Relaxed structures from a DFT study of Nb on W's site beside a vacancy of S in free-standing monolayer 2H-WS2

They can include metastable forms and reference structures, such as a clean host or a free molecule. Learned potentials proposed many of the starting structures, and made any amorphous part.

A slab (NbS71W35, charge +2, net moment 1 μB), relaxed in r2SCAN+rVV10:
107
Lattice="19.0199 0 0 -9.5099 16.4717 0 0 0 19" pbc="T T F"
S 15.836 1.847 7.909
S -0.002 1.866 7.901
S 3.189 1.852 7.909
S -1.615 4.597 7.891
S 1.617 4.591 7.891
S -0.001 7.328 7.943
S -7.909 15.524 7.921
S 7.912 15.528 7.922
S 6.346 1.838 7.97
S 9.509 1.837 7.98
S 12.676 1.84 7.969
S 4.767 4.583 7.965
S 7.93 4.58 7.982
S 11.093 4.578 7.983
S 14.252 4.582 7.965
S -3.178 7.325 7.959
S 3.18 7.326 7.959
S 6.345 7.32 7.979
S 9.509 7.321 7.988
S 12.677 7.323 7.979
S -4.755 10.062 7.975
S -1.584 10.069 7.962
S 1.587 10.067 7.963
S 4.754 10.062 7.975
S 7.928 10.062 7.984
S 11.095 10.059 7.984
S -6.331 12.798 7.971
S -3.165 12.808 7.969
S -0.001 12.813 7.968
S 3.168 12.81 7.969
S 6.334 12.795 7.971
S 9.509 12.805 7.98
S -4.745 15.557 7.96
S -1.579 15.561 7.97
S 1.582 15.559 7.97
S 4.74 15.555 7.957
W -1.58 2.777 9.413
W 1.579 2.764 9.414
Nb 0.012 0.021 9.473
W 3.153 0.021 9.489
W 6.341 0 9.526
W 9.515 0.003 9.536
W 12.677 0.008 9.526
W 15.858 0.009 9.484
W 11.098 2.744 9.541
W 14.283 2.748 9.516
W 4.748 2.751 9.518
W 7.92 2.751 9.541
W -3.166 5.488 9.514
W 0.004 5.464 9.469
W 3.163 5.493 9.513
W 6.34 5.488 9.539
W 9.514 5.492 9.548
W 12.679 5.495 9.54
W -4.748 8.234 9.535
W -1.586 8.233 9.514
W 1.585 8.227 9.515
W 4.756 8.234 9.535
W 7.92 8.237 9.547
W 11.097 8.23 9.547
W -6.339 10.978 9.539
W -3.166 10.975 9.531
W 0.004 10.98 9.525
W 3.164 10.982 9.531
W 6.336 10.971 9.538
W 9.515 10.985 9.543
W -7.911 13.716 9.528
W -4.749 13.73 9.525
W -1.586 13.73 9.53
W 1.584 13.723 9.53
W 4.759 13.73 9.525
W 7.908 13.727 9.526
S 3.087 1.845 11.032
S 15.941 1.841 11.031
S -1.549 4.529 11.031
S 1.55 4.523 11.029
S 6.322 1.83 11.088
S 9.51 1.83 11.1
S 12.702 1.833 11.088
S 4.739 4.573 11.083
S 7.922 4.575 11.105
S 11.102 4.573 11.105
S 14.28 4.571 11.083
S -3.155 7.31 11.084
S 0 7.285 11.057
S 3.157 7.311 11.083
S 6.333 7.318 11.103
S 9.509 7.321 11.109
S 12.689 7.32 11.104
S -4.746 10.063 11.096
S -1.578 10.056 11.085
S 1.58 10.054 11.085
S 4.745 10.063 11.096
S 7.923 10.069 11.103
S 11.099 10.066 11.104
S -6.329 12.814 11.091
S -3.168 12.812 11.089
S 0 12.809 11.09
S 3.171 12.815 11.089
S 6.333 12.813 11.09
S 9.509 12.823 11.086
S -7.916 15.579 11.069
S -4.773 15.576 11.07
S -1.587 15.559 11.092
S 1.591 15.557 11.091
S 4.77 15.575 11.07
S 7.919 15.586 11.066

A slab (NbS71W35, charge +2, net moment 1 μB), relaxed in r2SCAN+rVV10:
107
Lattice="19.0199 0 0 -9.5099 16.4717 0 0 0 19" pbc="T T F"
S -0.001 1.864 7.842
S -1.604 4.586 7.931
S 1.606 4.579 7.936
S 3.173 1.847 7.959
S 6.341 1.834 8.02
S 9.508 1.838 8.03
S 12.68 1.837 8.02
S 15.847 1.842 7.953
S 4.763 4.581 8.01
S 7.93 4.578 8.032
S 11.091 4.575 8.032
S 14.252 4.582 8.008
S -3.178 7.323 8.002
S -0.002 7.338 7.98
S 3.179 7.325 8.002
S 6.344 7.318 8.028
S 9.508 7.322 8.04
S 12.677 7.321 8.027
S -4.758 10.064 8.024
S -1.585 10.073 8.005
S 1.586 10.07 8.006
S 4.754 10.064 8.024
S 7.93 10.063 8.034
S 11.091 10.06 8.034
S -6.327 12.799 8.019
S -3.166 12.808 8.016
S -0.002 12.816 8.013
S 3.167 12.811 8.015
S 6.328 12.795 8.018
S 9.508 12.818 8.035
S -7.918 15.537 7.983
S 7.919 15.539 7.982
S -4.743 15.558 8.007
S -1.577 15.561 8.018
S 1.578 15.557 8.017
S 4.738 15.557 8.005
W -1.53 2.745 9.442
W 3.155 0.014 9.538
W 15.86 0.007 9.536
Nb 0.003 0.11 9.53
W 1.524 2.736 9.453
W -3.162 5.48 9.549
W 0.003 5.471 9.502
W 9.513 0.002 9.585
W 12.674 0.003 9.574
W 4.737 2.747 9.562
W 7.917 2.749 9.591
W 11.099 2.742 9.59
W 14.293 2.748 9.56
W 3.157 5.488 9.551
W 6.333 5.485 9.587
W 9.513 5.49 9.598
W 12.683 5.491 9.586
W -4.747 8.232 9.581
W -1.585 8.235 9.556
W 1.581 8.229 9.556
W 4.752 8.231 9.582
W 7.918 8.237 9.597
W 11.099 8.232 9.597
W -3.165 10.976 9.577
W 0.003 10.981 9.57
W 3.161 10.982 9.577
W 6.339 10.973 9.588
W 9.512 10.995 9.595
W 12.678 10.978 9.589
W -7.895 13.721 9.579
W -4.748 13.733 9.575
W -1.586 13.73 9.577
W 1.582 13.725 9.577
W 4.754 13.733 9.574
W 7.892 13.724 9.578
W -3.168 16.47 9.575
S 3.063 1.843 11.068
S 6.313 1.827 11.135
S 9.508 1.83 11.15
S 12.711 1.832 11.132
S 15.961 1.84 11.064
S -1.529 4.508 11.057
S 1.53 4.508 11.059
S 4.727 4.571 11.126
S 14.289 4.57 11.125
S -3.15 7.301 11.123
S -0.003 7.289 11.097
S 3.151 7.306 11.125
S -4.745 10.063 11.143
S -1.576 10.056 11.131
S 1.578 10.053 11.13
S 4.742 10.063 11.142
S -6.322 12.814 11.143
S -3.167 12.81 11.138
S -0.002 12.809 11.138
S 3.168 12.814 11.138
S 6.323 12.811 11.143
S 9.508 12.837 11.133
S -7.922 15.594 11.107
S -4.768 15.575 11.122
S -1.585 15.557 11.142
S 1.587 15.554 11.142
S 4.764 15.575 11.121
S 7.922 15.597 11.105
S 7.919 4.574 11.154
S 11.103 4.57 11.154
S 6.328 7.315 11.152
S 9.508 7.322 11.158
S 12.694 7.317 11.151
S 7.924 10.07 11.155
S 11.097 10.067 11.155

A slab (NbS71W35, charge +1), relaxed in r2SCAN+rVV10:
107
Lattice="19.0199 0 0 -9.5099 16.4717 0 0 0 19" pbc="T T F"
S 0 1.862 7.847
S -1.602 4.58 7.934
S 1.602 4.581 7.933
S 3.174 1.847 7.956
S 6.34 1.835 8.017
S 9.511 1.838 8.028
S 12.681 1.835 8.02
S 15.846 1.847 7.959
S 4.765 4.582 8.006
S 7.93 4.576 8.027
S 11.091 4.576 8.028
S 14.256 4.581 8.008
S -3.177 7.322 8.002
S 0 7.336 7.98
S 3.177 7.322 8.001
S 6.341 7.319 8.023
S 9.51 7.322 8.034
S 12.679 7.318 8.024
S -4.754 10.064 8.021
S -1.584 10.07 8.005
S 1.584 10.071 8.005
S 4.754 10.065 8.021
S 7.929 10.062 8.03
S 11.091 10.062 8.03
S -6.327 12.798 8.017
S -3.166 12.81 8.014
S 0.001 12.817 8.012
S 3.167 12.811 8.016
S 6.327 12.799 8.019
S 9.51 12.821 8.033
S -7.919 15.539 7.983
S 7.919 15.54 7.984
S -4.741 15.56 8.006
S -1.577 15.56 8.016
S 1.578 15.56 8.017
S 4.741 15.56 8.009
W -1.532 2.737 9.45
W 1.533 2.738 9.448
W 3.153 0.012 9.537
W 15.867 0.011 9.539
Nb 0.001 0.11 9.534
W 0 5.474 9.504
W 3.155 5.48 9.55
W 6.348 0 9.574
W 9.51 0.007 9.583
W 12.673 0 9.577
W 7.915 2.744 9.587
W 11.105 2.744 9.589
W 4.733 2.755 9.559
W 14.288 2.755 9.562
W -3.155 5.48 9.552
W 6.34 5.487 9.582
W 9.51 5.494 9.593
W 12.681 5.487 9.584
W -4.749 8.235 9.579
W -1.586 8.23 9.556
W 1.586 8.23 9.555
W 4.749 8.235 9.578
W 7.917 8.232 9.592
W 11.104 8.232 9.592
W -3.16 10.977 9.575
W 0 10.984 9.569
W 3.16 10.977 9.576
W 6.342 10.974 9.586
W 9.51 10.997 9.591
W 12.679 10.974 9.585
W -7.892 13.722 9.577
W -4.75 13.737 9.572
W -1.586 13.727 9.576
W 1.587 13.727 9.577
W 4.75 13.737 9.575
W 7.893 13.723 9.578
S 3.062 1.843 11.07
S 6.311 1.831 11.132
S 9.51 1.833 11.148
S 12.709 1.831 11.135
S 15.959 1.843 11.072
S -1.531 4.51 11.062
S 1.532 4.51 11.06
S 4.731 4.572 11.125
S 14.289 4.572 11.128
S -3.152 7.303 11.125
S 0.001 7.289 11.098
S 3.152 7.302 11.123
S 6.327 7.315 11.147
S 12.693 7.316 11.148
S -4.743 10.063 11.141
S -1.576 10.054 11.13
S 1.577 10.054 11.13
S 4.744 10.062 11.141
S -6.321 12.812 11.139
S -3.167 12.812 11.136
S 0 12.81 11.137
S 3.167 12.811 11.138
S 6.322 12.812 11.141
S 9.511 12.836 11.13
S -7.92 15.594 11.107
S -4.765 15.577 11.12
S -1.585 15.556 11.141
S 1.585 15.556 11.143
S 4.766 15.577 11.123
S 7.922 15.593 11.108
S 7.919 4.573 11.15
S 11.101 4.573 11.152
S 9.51 7.322 11.153
S 7.924 10.067 11.15
S 11.097 10.067 11.15

A slab (NbS71W35, charge +1, net moment 2 μB), relaxed in r2SCAN+rVV10:
107
Lattice="19.0199 0 0 -9.5099 16.4717 0 0 0 19" pbc="T T F"
S 15.832 1.85 7.912
S -0.001 1.877 7.901
S 3.188 1.85 7.908
S -1.615 4.59 7.896
S 1.614 4.59 7.894
S 0 7.326 7.943
S -7.912 15.522 7.914
S 7.911 15.522 7.916
S 6.345 1.837 7.962
S 9.511 1.838 7.974
S 12.677 1.837 7.965
S 4.766 4.585 7.96
S 7.93 4.579 7.976
S 11.091 4.578 7.977
S 14.254 4.584 7.964
S -3.18 7.324 7.958
S 3.18 7.325 7.956
S 6.343 7.321 7.974
S 9.51 7.323 7.983
S 12.677 7.32 7.976
S -4.754 10.063 7.972
S -1.584 10.066 7.96
S 1.584 10.066 7.96
S 4.754 10.064 7.972
S 7.927 10.061 7.979
S 11.092 10.06 7.979
S -6.329 12.795 7.965
S -3.168 12.808 7.964
S 0 12.813 7.964
S 3.169 12.809 7.966
S 6.329 12.796 7.966
S 9.51 12.808 7.977
S -4.743 15.558 7.952
S -1.578 15.558 7.963
S 1.579 15.558 7.965
S 4.743 15.559 7.955
W -1.587 2.768 9.424
W 1.587 2.768 9.422
Nb 0 0.034 9.459
W 3.153 0.015 9.484
W 6.345 0.003 9.52
W 9.51 0.005 9.531
W 12.675 0.003 9.523
W 15.867 0.015 9.487
W 7.919 2.747 9.535
W 11.101 2.747 9.537
W 4.748 2.752 9.515
W 14.272 2.752 9.52
W -3.163 5.49 9.515
W 0 5.464 9.471
W 3.163 5.49 9.512
W 6.343 5.49 9.535
W 9.51 5.494 9.543
W 12.677 5.49 9.538
W -4.752 8.235 9.534
W -1.588 8.228 9.516
W 1.588 8.228 9.515
W 4.753 8.235 9.532
W 7.919 8.233 9.543
W 11.101 8.233 9.544
W -3.162 10.977 9.529
W 0 10.981 9.524
W 3.162 10.977 9.529
W 6.341 10.975 9.537
W 9.51 10.989 9.54
W 12.679 10.974 9.536
W -7.902 13.717 9.524
W -4.754 13.733 9.522
W -1.588 13.726 9.526
W 1.588 13.726 9.527
W 4.754 13.733 9.524
W 7.903 13.717 9.526
S 3.096 1.844 11.034
S 15.925 1.844 11.037
S -1.55 4.525 11.039
S 1.551 4.525 11.037
S 6.322 1.83 11.087
S 9.509 1.832 11.097
S 12.697 1.83 11.09
S 4.742 4.574 11.083
S 7.922 4.573 11.102
S 11.097 4.573 11.104
S 14.278 4.575 11.087
S -3.158 7.311 11.086
S 0 7.286 11.059
S 3.159 7.31 11.084
S 6.332 7.318 11.102
S 9.51 7.323 11.106
S 12.688 7.318 11.104
S -4.746 10.065 11.095
S -1.578 10.055 11.086
S 1.578 10.055 11.086
S 4.746 10.064 11.095
S 7.924 10.067 11.103
S 11.096 10.067 11.103
S -6.328 12.813 11.091
S -3.171 12.814 11.088
S 0 12.81 11.088
S 3.17 12.813 11.089
S 6.328 12.812 11.092
S 9.51 12.827 11.085
S -7.92 15.585 11.062
S -4.771 15.578 11.067
S -1.588 15.558 11.089
S 1.587 15.558 11.091
S 4.771 15.577 11.07
S 7.922 15.584 11.063

A slab (NbS71W35, net moment 1 μB), relaxed in r2SCAN+rVV10:
107
Lattice="19.0199 0 0 -9.5099 16.4717 0 0 0 19" pbc="T T F"
S 0 1.862 7.841
S -1.604 4.579 7.936
S 1.604 4.579 7.936
S 3.171 1.847 7.958
S 6.34 1.836 8.019
S 9.51 1.836 8.03
S 12.679 1.836 8.018
S 15.849 1.847 7.957
S 4.764 4.579 8.009
S 7.928 4.576 8.032
S 11.092 4.576 8.031
S 14.256 4.579 8.009
S -3.177 7.321 8.004
S 0 7.334 7.982
S 3.176 7.321 8.004
S 6.342 7.319 8.028
S 9.51 7.32 8.037
S 12.677 7.319 8.027
S -4.755 10.062 8.024
S -1.586 10.07 8.009
S 1.586 10.07 8.009
S 4.754 10.062 8.024
S 7.927 10.062 8.032
S 11.092 10.062 8.032
S -6.329 12.799 8.017
S -3.166 12.811 8.017
S 0 12.815 8.016
S 3.166 12.81 8.017
S 6.329 12.799 8.016
S 9.51 12.816 8.031
S -7.917 15.539 7.978
S 7.916 15.538 7.977
S -4.742 15.557 8.005
S -1.58 15.56 8.018
S 1.579 15.56 8.018
S 4.741 15.557 8.004
W 3.156 0.014 9.536
W 15.863 0.014 9.536
Nb -0.001 0.106 9.525
W -1.526 2.736 9.45
W 1.526 2.736 9.45
W 0 5.469 9.506
W 6.341 0.002 9.576
W 9.51 0.003 9.586
W 12.678 0.002 9.575
W 4.732 2.75 9.562
W 7.918 2.745 9.591
W 11.102 2.745 9.591
W 14.287 2.75 9.561
W -3.159 5.479 9.553
W 3.158 5.479 9.554
W 6.336 5.488 9.587
W 9.51 5.49 9.598
W 12.684 5.487 9.587
W -4.749 8.23 9.583
W -1.584 8.229 9.56
W 1.584 8.229 9.56
W 4.748 8.23 9.583
W 7.92 8.234 9.596
W 11.099 8.234 9.596
W -6.339 10.977 9.588
W -3.165 10.979 9.579
W 0 10.98 9.573
W 3.164 10.979 9.579
W 6.338 10.977 9.588
W 9.51 10.989 9.593
W -7.899 13.724 9.576
W -4.753 13.733 9.575
W -1.585 13.728 9.58
W 1.584 13.728 9.579
W 4.752 13.732 9.574
W 7.898 13.723 9.576
S 3.061 1.842 11.074
S 6.311 1.831 11.138
S 12.709 1.831 11.137
S 15.958 1.842 11.073
S -1.532 4.507 11.067
S 1.532 4.507 11.067
S 4.73 4.568 11.132
S 14.29 4.568 11.131
S -3.151 7.3 11.129
S 0 7.284 11.101
S 3.151 7.3 11.129
S -4.745 10.061 11.145
S -1.579 10.053 11.134
S 1.579 10.053 11.134
S 4.745 10.061 11.145
S -6.327 12.815 11.144
S -3.169 12.813 11.14
S 0 12.808 11.14
S 3.169 12.813 11.14
S 6.326 12.815 11.143
S 9.51 12.834 11.133
S -7.923 15.596 11.11
S -4.771 15.576 11.123
S -1.589 15.558 11.144
S 1.588 15.558 11.144
S 4.77 15.576 11.122
S 7.922 15.595 11.11
S 9.51 1.831 11.152
S 7.917 4.572 11.156
S 11.103 4.572 11.155
S 6.328 7.316 11.153
S 9.51 7.32 11.159
S 12.691 7.316 11.152
S 7.922 10.069 11.155
S 11.097 10.068 11.155

A slab (NbS71W35, charge +1), relaxed in HSE06:
107
Lattice="18.9535 0 0 -9.4768 16.4142 0 0 0 19" pbc="T T F"
S 0 1.849 7.855
S -1.599 4.564 7.931
S 1.599 4.564 7.931
S 3.166 1.845 7.957
S 6.318 1.831 8.018
S 9.477 1.834 8.028
S 12.635 1.831 8.019
S 15.787 1.845 7.958
S 4.75 4.567 8.004
S 7.902 4.561 8.026
S 11.051 4.561 8.027
S 14.203 4.567 8.005
S -3.167 7.297 7.997
S 0 7.311 7.974
S 3.167 7.297 7.996
S 6.32 7.293 8.02
S 9.477 7.297 8.032
S 12.634 7.293 8.021
S -4.738 10.029 8.018
S -1.579 10.036 8
S 1.579 10.036 8
S 4.738 10.029 8.018
S 7.902 10.028 8.028
S 11.051 10.028 8.028
S -6.3 12.753 8.014
S -3.154 12.768 8.013
S 0 12.774 8.01
S 3.154 12.768 8.013
S 6.299 12.753 8.014
S 9.476 12.785 8.037
S -7.893 15.489 7.998
S -4.723 15.509 8.009
S -1.571 15.508 8.015
S 1.571 15.508 8.015
S 4.723 15.509 8.009
S 7.893 15.489 7.999
W -1.533 2.728 9.444
W 1.533 2.728 9.444
W 3.144 0.016 9.538
W 15.809 0.016 9.538
W -3.147 5.462 9.545
W 0 5.456 9.497
W 3.147 5.462 9.544
W -1.58 8.202 9.548
W 1.58 8.202 9.548
W 6.327 0.002 9.572
W 9.477 0.007 9.58
W 12.627 0.002 9.573
Nb 0 0.124 9.552
W 4.718 2.748 9.557
W 7.889 2.738 9.585
W 11.064 2.738 9.585
W 14.236 2.748 9.558
W 6.318 5.47 9.578
W 9.477 5.475 9.589
W 12.636 5.47 9.579
W -4.733 8.204 9.572
W 4.733 8.204 9.572
W 7.889 8.205 9.587
W 11.064 8.205 9.587
W -3.149 10.94 9.569
W 0 10.944 9.563
W 3.149 10.94 9.569
W 6.32 10.936 9.58
W 12.634 10.936 9.58
W 9.477 10.961 9.587
W -7.85 13.669 9.577
W -4.733 13.689 9.569
W -1.579 13.682 9.572
W 1.579 13.682 9.572
W 4.732 13.689 9.57
W 7.849 13.669 9.577
S 3.056 1.841 11.068
S 6.291 1.827 11.128
S 9.477 1.829 11.142
S 12.662 1.827 11.129
S 15.897 1.841 11.069
S -1.528 4.499 11.051
S 1.528 4.499 11.051
S 4.715 4.56 11.12
S 7.892 4.56 11.144
S 11.062 4.56 11.145
S 14.238 4.561 11.12
S -3.141 7.278 11.114
S 0 7.264 11.086
S 3.141 7.278 11.114
S 6.305 7.291 11.139
S 9.477 7.299 11.145
S 12.649 7.292 11.14
S -4.726 10.026 11.13
S -1.571 10.018 11.12
S 1.571 10.018 11.119
S 4.726 10.026 11.13
S 7.896 10.032 11.142
S 11.058 10.032 11.142
S -6.29 12.762 11.137
S -3.154 12.766 11.128
S 0 12.764 11.128
S 3.154 12.766 11.128
S 6.29 12.762 11.137
S 9.477 12.794 11.121
S -7.887 15.532 11.102
S -4.745 15.523 11.115
S -1.578 15.503 11.136
S 1.578 15.503 11.136
S 4.745 15.523 11.116
S 7.888 15.532 11.102

A slab (NbS71W35, charge +1, net moment 2 μB), relaxed in HSE06:
107
Lattice="18.9535 0 0 -9.4768 16.4142 0 0 0 19" pbc="T T F"
S 3.18 1.849 7.913
S 15.774 1.849 7.912
S 0 1.873 7.91
S -1.612 4.575 7.899
S 1.612 4.574 7.9
S 0 7.3 7.947
S -7.885 15.467 7.923
S 7.885 15.467 7.923
S 6.324 1.832 7.965
S 9.477 1.832 7.976
S 12.629 1.833 7.965
S 4.75 4.57 7.965
S 7.902 4.564 7.979
S 11.051 4.564 7.979
S 14.203 4.57 7.964
S -3.168 7.3 7.96
S 3.168 7.3 7.96
S 6.321 7.296 7.978
S 9.477 7.298 7.986
S 12.633 7.296 7.977
S -4.737 10.028 7.975
S -1.579 10.031 7.962
S 1.578 10.031 7.962
S 4.737 10.027 7.975
S 7.899 10.025 7.981
S 11.054 10.025 7.981
S -6.301 12.748 7.964
S 6.301 12.748 7.964
S -3.155 12.764 7.967
S 0 12.769 7.966
S 3.155 12.764 7.967
S 9.477 12.765 7.982
S -4.726 15.506 7.955
S -1.573 15.505 7.965
S 1.573 15.505 7.965
S 4.726 15.506 7.955
W -1.589 2.761 9.424
W 1.589 2.761 9.424
Nb 0 0.04 9.457
W 3.144 0.019 9.485
W 6.323 0.005 9.519
W 9.477 0.005 9.528
W 12.63 0.005 9.519
W 15.81 0.019 9.484
W 4.734 2.744 9.516
W 7.894 2.739 9.534
W 11.06 2.739 9.534
W 14.22 2.744 9.515
W 0 5.443 9.472
W -3.155 5.472 9.513
W 3.155 5.472 9.513
W 6.32 5.473 9.536
W 9.477 5.474 9.542
W 12.633 5.473 9.535
W -4.736 8.205 9.532
W -1.581 8.201 9.514
W 1.581 8.201 9.514
W 4.736 8.205 9.532
W 7.892 8.206 9.542
W 11.061 8.206 9.542
W -3.152 10.94 9.527
W 0 10.941 9.522
W 3.151 10.94 9.527
W 6.318 10.937 9.535
W 9.477 10.95 9.538
W 12.636 10.937 9.535
W -7.863 13.663 9.522
W -4.736 13.685 9.52
W -1.58 13.681 9.524
W 1.58 13.681 9.524
W 4.736 13.685 9.52
W 7.863 13.663 9.522
S 3.093 1.839 11.033
S 15.86 1.839 11.032
S -1.549 4.514 11.035
S 1.549 4.514 11.035
S 6.304 1.825 11.082
S 9.477 1.826 11.091
S 12.65 1.825 11.082
S 4.728 4.56 11.081
S 7.895 4.558 11.098
S 11.059 4.558 11.098
S 14.225 4.56 11.08
S -3.148 7.286 11.081
S 0 7.261 11.054
S 3.148 7.287 11.081
S 6.31 7.293 11.098
S 9.477 7.297 11.101
S 12.643 7.293 11.098
S -4.729 10.029 11.089
S -1.573 10.021 11.081
S 1.573 10.021 11.081
S 4.729 10.029 11.089
S 7.896 10.032 11.097
S 11.058 10.032 11.097
S -6.3 12.766 11.088
S -3.158 12.77 11.082
S 0 12.766 11.082
S 3.158 12.77 11.081
S 6.3 12.766 11.088
S 9.477 12.784 11.074
S -7.892 15.528 11.051
S -4.753 15.524 11.061
S -1.581 15.505 11.084
S 1.581 15.505 11.084
S 4.753 15.524 11.061
S 7.892 15.528 11.051

A slab (NbS71W35, net moment 1 μB), relaxed in HSE06:
107
Lattice="18.9535 0 0 -9.4768 16.4142 0 0 0 19" pbc="T T F"
S 0 1.854 7.848
S -1.6 4.562 7.939
S 1.6 4.562 7.939
S 3.16 1.844 7.962
S 6.319 1.831 8.021
S 9.477 1.832 8.032
S 12.635 1.831 8.021
S 15.794 1.844 7.961
S 4.748 4.564 8.011
S 7.9 4.562 8.033
S 11.053 4.562 8.033
S 14.206 4.564 8.011
S -3.166 7.296 8.005
S 0 7.309 7.982
S 3.166 7.296 8.005
S 6.321 7.295 8.029
S 9.477 7.296 8.039
S 12.632 7.295 8.029
S -4.738 10.027 8.025
S -1.581 10.036 8.01
S 1.581 10.036 8.01
S 4.738 10.027 8.025
S 7.899 10.029 8.034
S 11.054 10.029 8.034
S -6.304 12.754 8.018
S -3.154 12.768 8.019
S 0 12.771 8.018
S 3.154 12.768 8.019
S 6.304 12.754 8.018
S 9.477 12.775 8.039
S -7.892 15.487 7.99
S -4.725 15.505 8.008
S -1.574 15.508 8.021
S 1.574 15.508 8.021
S 4.725 15.505 8.008
S 7.892 15.487 7.99
W 3.147 0.019 9.537
W 15.806 0.019 9.537
Nb 0 0.118 9.532
W -1.522 2.728 9.45
W 1.522 2.728 9.451
W 0 5.45 9.503
W 6.319 0.005 9.574
W 9.477 0.004 9.584
W 12.635 0.005 9.574
W 4.717 2.742 9.561
W 7.891 2.738 9.589
W 11.062 2.738 9.589
W 14.237 2.742 9.561
W -3.149 5.462 9.551
W 3.149 5.462 9.551
W 6.314 5.47 9.584
W 9.477 5.471 9.595
W 12.64 5.471 9.584
W -4.732 8.201 9.58
W -1.578 8.201 9.556
W 1.578 8.201 9.556
W 4.732 8.201 9.58
W 7.894 8.207 9.594
W 11.06 8.207 9.593
W -6.315 10.94 9.586
W -3.154 10.942 9.576
W 0 10.942 9.57
W 3.154 10.942 9.576
W 6.315 10.94 9.586
W 9.477 10.95 9.592
W -7.863 13.674 9.577
W -4.735 13.685 9.574
W -1.578 13.682 9.577
W 1.578 13.682 9.577
W 4.735 13.685 9.574
W 7.863 13.674 9.577
S 3.054 1.839 11.072
S 6.29 1.827 11.132
S 9.477 1.826 11.145
S 12.663 1.827 11.132
S 15.899 1.839 11.071
S -1.527 4.495 11.061
S 1.527 4.495 11.062
S 4.714 4.555 11.126
S 7.89 4.559 11.149
S 11.064 4.559 11.149
S 14.239 4.555 11.126
S -3.14 7.276 11.122
S 0 7.259 11.093
S 3.14 7.276 11.122
S 6.307 7.292 11.145
S 12.647 7.292 11.145
S -4.728 10.025 11.138
S -1.574 10.019 11.126
S 1.574 10.019 11.126
S 4.728 10.025 11.138
S 7.894 10.034 11.149
S 11.059 10.034 11.149
S -6.299 12.768 11.141
S -3.156 12.769 11.134
S 0 12.764 11.133
S 3.156 12.77 11.134
S 6.299 12.768 11.141
S 9.477 12.79 11.127
S -7.893 15.54 11.105
S -4.753 15.523 11.118
S -1.583 15.506 11.138
S 1.583 15.506 11.138
S 4.753 15.523 11.117
S 7.893 15.541 11.105
S 9.477 7.296 11.152

A slab (NbS71W35, charge -1), relaxed in r2SCAN+rVV10:
107
Lattice="19.0199 0 0 -9.5099 16.4717 0 0 0 19" pbc="T T F"
S -0.001 1.86 7.839
S -1.602 4.578 7.945
S 1.601 4.578 7.943
S 3.163 1.845 7.96
S 6.339 1.836 8.016
S 9.51 1.835 8.031
S 12.682 1.836 8.019
S 15.855 1.845 7.963
S 4.76 4.579 8.011
S 7.926 4.577 8.033
S 11.094 4.576 8.035
S 14.259 4.578 8.014
S -3.176 7.321 8.01
S -0.001 7.336 7.987
S 3.175 7.322 8.009
S 6.342 7.321 8.031
S 9.51 7.32 8.039
S 12.678 7.32 8.033
S -4.756 10.063 8.026
S -1.587 10.071 8.014
S 1.587 10.071 8.014
S 4.756 10.064 8.026
S 7.925 10.064 8.034
S 11.094 10.063 8.034
S -6.34 12.803 8.018
S -3.169 12.81 8.018
S 0 12.814 8.019
S 3.169 12.811 8.02
S 6.339 12.804 8.02
S 9.509 12.806 8.021
S -7.915 15.534 7.954
S 7.913 15.534 7.956
S -4.745 15.554 8
S -1.582 15.559 8.019
S 1.582 15.559 8.021
S 4.745 15.554 8.004
W 3.154 0.014 9.531
W 15.865 0.014 9.534
Nb 0 0.076 9.495
W -1.513 2.736 9.457
W 1.512 2.736 9.456
W 0 5.472 9.512
W 6.335 0.003 9.573
W 9.51 0.001 9.586
W 12.684 0.003 9.576
W 4.73 2.746 9.56
W 7.917 2.744 9.59
W 11.102 2.744 9.592
W 14.289 2.746 9.564
W -3.158 5.479 9.559
W 3.157 5.479 9.557
W 6.333 5.488 9.588
W 9.51 5.489 9.599
W 12.686 5.488 9.591
W -4.748 8.231 9.587
W -1.584 8.23 9.566
W 1.583 8.23 9.565
W 4.748 8.231 9.586
W 7.923 8.235 9.598
W 11.097 8.235 9.599
W -6.337 10.982 9.59
W -3.169 10.981 9.583
W 0 10.98 9.578
W 3.168 10.981 9.583
W 6.336 10.982 9.591
W 9.51 10.985 9.592
W -7.926 13.733 9.57
W -4.758 13.731 9.574
W -1.586 13.728 9.581
W 1.585 13.728 9.582
W 4.757 13.731 9.577
W 7.926 13.733 9.571
S 3.057 1.839 11.072
S 6.308 1.83 11.137
S 12.711 1.831 11.14
S 15.963 1.84 11.075
S -1.528 4.505 11.077
S 1.529 4.505 11.076
S 4.728 4.564 11.133
S 14.291 4.565 11.136
S -3.151 7.3 11.135
S 0 7.286 11.107
S 3.151 7.299 11.133
S -4.749 10.064 11.149
S -1.582 10.056 11.137
S 1.581 10.056 11.137
S 4.748 10.063 11.15
S -6.343 12.825 11.141
S -3.175 12.817 11.141
S -0.001 12.81 11.143
S 3.173 12.816 11.143
S 6.343 12.825 11.142
S 9.51 12.831 11.14
S -7.93 15.605 11.111
S -4.779 15.576 11.119
S -1.594 15.56 11.142
S 1.592 15.559 11.144
S 4.779 15.576 11.122
S 7.931 15.605 11.112
S 9.509 1.829 11.151
S 7.915 4.571 11.155
S 11.103 4.572 11.156
S 6.329 7.316 11.153
S 9.509 7.32 11.161
S 12.69 7.317 11.155
S 7.922 10.072 11.156
S 11.097 10.072 11.156
